Relaxed surfaces of BeCdGe2P4 (I-4)

Miller indices refer to the conventional cell with roughly a = 5.5 Å, c = 10.8 Å. A slab's termination, or an adsorbate's site, needn't be the most stable one. Unless it was free, the lattice is the bulk crystal's, which may come from another functional.

A (100) slab (4 Be, 4 Cd, 8 Ge and 16 P atoms), relaxed in r2SCAN:
32
Lattice="5.4427 0 0 0 10.7378 0 0 0 25.224" pbc="T T F"
P 3.387 1.792 7.276
P 1.87 3.46 7.433
Ge 5.387 2.566 8.548
Cd 0.607 8.725 8.629
Ge 2.403 10.708 8.599
Be 2.509 4.844 8.949
P 4.28 4.193 9.781
P 1.49 6.579 9.813
P 4.047 9.589 9.959
P 1.046 1.198 10.057
Cd 2.708 2.718 11.166
Ge 2.793 8.032 11.18
Ge 0.054 5.428 11.304
Be 5.352 10.691 11.336
P 1.375 9.479 12.442
P 4.171 1.265 12.631
P 3.993 6.633 12.593
P 1.346 4.11 12.782
Ge 2.667 0.059 13.92
Be 2.812 5.322 13.888
Ge 5.371 2.663 14.044
Cd 0.014 8.087 14.058
P 1.675 6.567 15.167
P 4.117 4.22 15.265
P 1.231 1.21 15.411
P 3.884 9.562 15.443
Be 0.212 10.213 16.275
Cd 2.114 3.356 16.595
Ge 0.319 5.339 16.625
Ge 2.777 7.934 16.676
P 0.852 8.828 17.791
P 4.777 7.161 17.948

A (100) slab (4 Be, 4 Cd, 8 Ge and 16 P atoms), relaxed in r2SCAN:
32
Lattice="5.4427 0 0 0 10.7378 0 0 0 25.5409" pbc="T T F"
P 3.402 7.295 7.553
P 2.201 8.979 7.698
Ge 5.065 2.183 8.349
Cd 0.019 8.186 8.612
Ge 3.059 0.232 8.88
Be 2.95 5.701 8.978
P 4.168 4.114 9.724
P 1.084 1.087 9.93
P 1.403 6.63 10.118
P 4.195 9.538 10.357
Cd 2.652 2.649 11.224
Ge 5.361 5.31 11.409
Ge 2.755 8.064 11.436
Be 0.103 10.708 11.551
P 4.221 1.237 12.744
P 1.418 9.445 12.728
P 1.303 4.076 12.813
P 3.943 6.606 12.797
Be 2.618 5.339 13.989
Ge 5.409 2.695 14.105
Ge 2.803 10.679 14.131
Cd 0.069 8.018 14.317
P 3.969 4.169 15.184
P 1.318 1.261 15.423
P 1.637 6.455 15.611
P 3.996 9.483 15.817
Be 5.214 0.332 16.563
Ge 5.105 5.601 16.661
Cd 2.702 2.817 16.929
Ge 3.099 7.552 17.192
P 0.52 3.61 17.843
P 4.762 1.926 17.988

A (121) slab (5 Be, 5 Cd, 10 Ge and 20 P atoms), relaxed in r2SCAN with the first 15 atoms held:
40
Lattice="6.6058 0 0 0.1209 10.1424 0 0 0 25.9698" pbc="T T F"
P 2.411 7.945 10.943
Ge 3.303 2.191 11.344
P 1.066 1.643 11.658
Ge 2.242 5.815 11.938
P 0.072 5.012 12.388
Cd 1.182 9.439 12.531
P 5.42 8.66 12.761
Be 6.606 2.921 13.125
P 4.532 2.157 13.317
Ge 5.545 6.545 13.718
P 3.308 5.997 14.032
Ge 4.364 0.027 14.311
P 2.315 9.366 14.762
Cd 3.303 3.651 14.905
P 0.935 2.872 15.135
Ge 4.534 6.418 7.445
P 2.167 6.329 7.571
P 0.847 9.991 7.897
Cd 3.038 0.492 8.181
P 0.123 3.427 8.226
Be 1.818 4.53 8.755
Ge 1.141 7.885 8.946
P 5.467 7.478 9.335
Ge 0.111 1.522 9.49
Cd 5.685 4.969 9.985
P 4.556 0.669 10.071
P 3.225 4.317 10.411
Be 4.466 8.688 10.788
Be 2.283 7.278 15.549
P 0.205 6.553 15.77
Ge 1.075 0.835 16.175
P 5.387 0.174 16.459
Ge 0.17 4.358 16.646
Cd 5.121 7.872 17.086
P 4.664 3.647 17.2
Be 4.102 1.664 17.33
P 2.824 7.241 17.765
Ge 3.075 5.052 17.896
P 2.145 1.517 18.175
P 1.412 3.606 18.575

A (110) slab (3 Be, 3 Cd, 6 Ge and 12 P atoms), relaxed in r2SCAN with the first 8 atoms held:
24
Lattice="6.6058 0 0 -2.1214 6.2559 0 0 0 24.1963" pbc="T T F"
P 1.177 3.754 11.039
Cd 3.303 0 11.121
Ge -1.061 3.128 11.121
P 5.671 0.808 11.204
P 4.412 4.042 12.934
Be 0 0 13.046
Ge 2.242 3.128 13.046
P 2.073 0.78 13.158
P 5.618 0.516 7.174
P 1.489 3.812 7.161
Cd -0.798 2.988 7.57
Ge 1.453 5.938 7.723
P 2.167 0.933 9.002
Ge 0.007 0 9.204
Be 2.225 3.167 9.159
P 4.298 3.917 9.311
P 5.535 0.721 14.842
Ge 3.323 0.015 15.006
P 1.281 3.937 15.017
Cd 5.454 3.239 15.155
Be 2.556 3.027 16.467
Ge -1.904 5.953 16.472
P 2.268 0.813 16.933
P 4.293 3.947 17.382

A (103) slab (8 Be, 8 Cd, 16 Ge and 32 P atoms), relaxed in r2SCAN with the first 22 atoms held:
64
Lattice="10.1431 0 0 2.9205 10.4863 0 0 0 26.3422" pbc="T T F"
P 7.012 4.967 11.22
P 8.472 10.21 11.22
Cd 7.835 0.643 11.676
Cd 9.295 5.886 11.676
P 10.9 4.005 12.067
P 12.36 9.248 12.067
Be 2.763 4.88 12.423
Be 4.223 10.123 12.423
P 4.198 3.211 12.693
P 5.659 8.454 12.693
Ge 6.374 3.875 13.171
Ge 7.835 9.118 13.171
P 7.769 2.095 13.714
P 9.229 7.338 13.714
Ge 9.986 2.869 13.919
Ge 11.446 8.112 13.919
P 1.171 0.943 14.211
P 2.631 6.187 14.211
Cd 3.454 1.863 14.666
Cd 4.914 7.106 14.666
P 6.519 5.225 15.058
P 7.979 10.468 15.058
P 9.365 9.899 7.568
Ge 4.618 0.73 7.831
P 7.441 5.636 8.006
P 11.065 3.844 8.092
P 2.752 9.097 8.146
Ge 8.378 0.244 8.451
Cd 5.218 9.778 8.536
Ge 9.652 5.609 8.564
Cd 3.235 4.431 8.837
P 5.073 2.698 9.011
P 6.823 7.593 8.968
Be 6.978 3.819 9.404
Be 8.583 8.86 9.468
P 8.488 2.162 9.662
P 10.144 7.413 9.809
Ge 10.74 2.672 10.146
Ge 2.239 7.961 10.147
P 2.002 0.819 10.622
P 3.538 6.113 10.658
Ge 5.753 6.892 10.945
Ge 4.194 1.654 10.971
Be 7.081 0.833 15.419
Be 8.479 6.081 15.421
P 9.987 4.476 15.712
P 11.376 9.627 15.743
Ge 2.029 5.209 16.276
Ge 3.409 10.439 16.252
P 4.789 8.632 16.608
P 3.486 3.408 16.724
Ge 7.007 9.208 16.868
Ge 5.709 4.17 16.962
P 6.992 2.175 17.253
P 7.961 7.099 17.318
Cd 9.414 2.808 17.498
Cd 10.558 8.152 17.803
Be 2.827 1.722 17.855
Be 4.328 7.023 17.855
P 0.826 1.073 18.218
P 2.266 6.425 18.199
Ge 6.374 0.26 18.372
P 6.226 6.014 18.391
P 4.119 0.201 18.658
